Relaxed crystal structures

PbSb2Te4 (P-3m1), relaxed in r2SCAN+rVV10:
{"group": "P-3m1", "cell": {"a": 4.34, "c": 15.226}, "sites": [["Pb", "1a", 0, 0, 0], ["Sb", "2d", "2/3", "1/3", 0.2603], ["Te", "2c", 0, 0, 0.3685], ["Te", "2d", "1/3", "2/3", 0.1316]]}

Bi2GeTe4 (R-3m), relaxed in r2SCAN+rVV10:
{"group": "R-3m", "cell": {"a": 4.323, "c": 42.573}, "sites": [["Ge", "3a", 0, 0, 0], ["Bi", "6c", 0, 0, 0.2452], ["Te", "6c", 0, 0, 0.1292], ["Te", "6c", 0, 0, 0.3722]]}

PbAs2Te4 (R-3m), relaxed in r2SCAN+rVV10:
{"group": "R-3m", "cell": {"a": 4.161, "c": 42.128}, "sites": [["Pb", "3a", 0, 0, 0], ["As", "6c", 0, 0, 0.2406], ["Te", "6c", 0, 0, 0.1286], ["Te", "6c", 0, 0, 0.3833]]}

Bi2GeTe4 (R3m), relaxed in r2SCAN+rVV10:
{"group": "R3m", "cell": {"a": 4.297, "c": 43.428}, "sites": [["Bi", "3a", 0, 0, 0], ["Te", "3a", 0, 0, 0.3745], ["Ge", "3a", 0, 0, 0.7574], ["Te", "3a", 0, 0, 0.1224], ["Te", "3a", 0, 0, 0.6193], ["Bi", "3a", 0, 0, 0.2372], ["Te", "3a", 0, 0, 0.8635]]}

Bi2GeTe4 (P-3m1), relaxed in r2SCAN+rVV10:
{"group": "P-3m1", "cell": {"a": 4.317, "c": 14.977}, "sites": [["Ge", "1a", 0, 0, 0], ["Bi", "2d", "2/3", "1/3", 0.2509], ["Te", "2c", 0, 0, 0.3675], ["Te", "2d", "1/3", "2/3", 0.1105]]}

PbBi2Po4 (R-3m), relaxed in r2SCAN+rVV10:
{"group": "R-3m", "cell": {"a": 4.52, "c": 44.183}, "sites": [["Pb", "3a", 0, 0, 0], ["Bi", "6c", 0, 0, 0.2414], ["Po", "6c", 0, 0, 0.1318], ["Po", "6c", 0, 0, 0.3785]]}

Bi2GeTe4 (R-3m), relaxed in rev-vdW-DF2:
{"group": "R-3m", "cell": {"a": 4.345, "c": 42.547}, "sites": [["Ge", "3a", 0, 0, 0], ["Bi", "6c", 0, 0, 0.2447], ["Te", "6c", 0, 0, 0.1302], ["Te", "6c", 0, 0, 0.3726]]}
